Relaxed crystal structures

Mg30CoAlO32 (P4/mmm), relaxed in r2SCAN+U:
{"group": "P4/mmm", "cell": {"a": 8.399, "c": 8.409}, "sites": [["Mg", "1a", 0, 0, 0], ["Mg", "1b", 0, 0, 0.5], ["Mg", "2e", 0, 0.5, 0.5], ["Mg", "2f", 0, 0.5, 0], ["Mg", "4j", 0.2521, 0.2521, 0], ["Mg", "4k", 0.2499, 0.2499, 0.5], ["Mg", "8s", 0.2503, 0, 0.2488], ["Mg", "8t", 0.2518, 0.5, 0.2463], ["Co", "1c", 0.5, 0.5, 0], ["Al", "1d", 0.5, 0.5, 0.5], ["O", "2g", 0, 0, 0.2515], ["O", "2h", 0.5, 0.5, 0.2773], ["O", "4i", 0, 0.5, 0.2542], ["O", "4l", 0.2489, 0, 0], ["O", "4m", 0.2516, 0, 0.5], ["O", "4n", 0.2399, 0.5, 0], ["O", "4o", 0.2621, 0.5, 0.5], ["O", "8r", 0.2506, 0.2506, 0.2506]]}

Mg6CoO8 (Fm-3m), relaxed in r2SCAN+U:
{"group": "Fm-3m", "cell": {"a": 8.338}, "sites": [["Co", "4a", 0, 0, 0], ["Mg", "24d", 0, 0.25, 0.25], ["O", "8c", 0.25, 0.25, 0.25], ["O", "24e", 0.2278, 0, 0]]}

Mg2CoO4 (P4122), relaxed in r2SCAN+U:
{"group": "P4_122", "cell": {"a": 5.839, "c": 8.226}, "sites": [["Mg", "4a", 0, 0.2561, 0], ["Co", "4b", 0.5, 0.2562, 0], ["Mg", "4c", 0.2503, 0.2503, 0.375], ["O", "8d", 0.965, 0.7293, 0.2501], ["O", "8d", 0.5181, 0.2695, 0.2313]]}

Mg2CoO4 (P4122), relaxed in HSE06:
{"group": "P4_122", "cell": {"a": 5.827, "c": 8.195}, "sites": [["Mg", "4a", 0, 0.257, 0], ["Co", "4b", 0.5, 0.2559, 0], ["Mg", "4c", 0.2504, 0.2504, 0.375], ["O", "8d", 0.9631, 0.7279, 0.2493], ["O", "8d", 0.5177, 0.2706, 0.2298]]}

MgCoO3 (Fddd), relaxed in r2SCAN+U:
{"group": "Fddd", "origin": 2, "cell": {"a": 5.963, "b": 8.232, "c": 16.319}, "sites": [["Co", "16g", 0.125, 0.125, 0.7123], ["Mg", "16g", 0.125, 0.125, 0.8882], ["O", "16e", 0.8294, 0.125, 0.125], ["O", "32h", 0.6502, 0.3562, 0.0393]]}

Mg2GeO4 (P4122), no spin, relaxed in r2SCAN+U:
{"group": "P4_122", "cell": {"a": 5.776, "c": 8.464}, "sites": [["Mg", "4a", 0, 0.2486, 0], ["Mg", "4a", 0, 0.7371, 0], ["Ge", "4b", 0.5, 0.7407, 0], ["O", "8d", 0.03, 0.2538, 0.2414], ["O", "8d", 0.2577, 0.4935, 0.4697]]}

Mg2GeO4 (Cmmm), no spin, relaxed in r2SCAN+U:
{"group": "Cmmm", "cell": {"a": 5.982, "b": 8.361, "c": 2.908}, "sites": [["Mg", "4e", 0.25, 0.25, 0], ["Ge", "2c", 0.5, 0, 0.5], ["O", "4g", 0.2881, 0, 0], ["O", "4j", 0, 0.275, 0.5]]}

Mg2CoO4 (Imma), relaxed in r2SCAN+U:
{"group": "Imma", "cell": {"a": 5.797, "b": 5.842, "c": 8.308}, "sites": [["Co", "4a", 0, 0, 0], ["Mg", "4d", 0.25, 0.25, 0.75], ["Mg", "4e", 0, 0.25, 0.3588], ["O", "8h", 0, 0.986, 0.2221], ["O", "8i", 0.2171, 0.25, -0.0005]]}

Mg3CoAl2O8 (C2/m), relaxed in r2SCAN+U:
{"group": "C2/m", "cell": {"a": 10.122, "b": 5.707, "c": 5.819, "beta": 125.79}, "sites": [["Co", "2a", 0, 0, 0], ["Mg", "2c", 0, 0, 0.5], ["Al", "4f", 0.25, 0.25, 0.5], ["Mg", "4i", 0.3713, 0, 0.1054], ["O", "4i", 0.2383, 0, 0.2587], ["O", "4i", 0.2428, 0, 0.7018], ["O", "8j", 0.9828, 0.2288, 0.752]]}
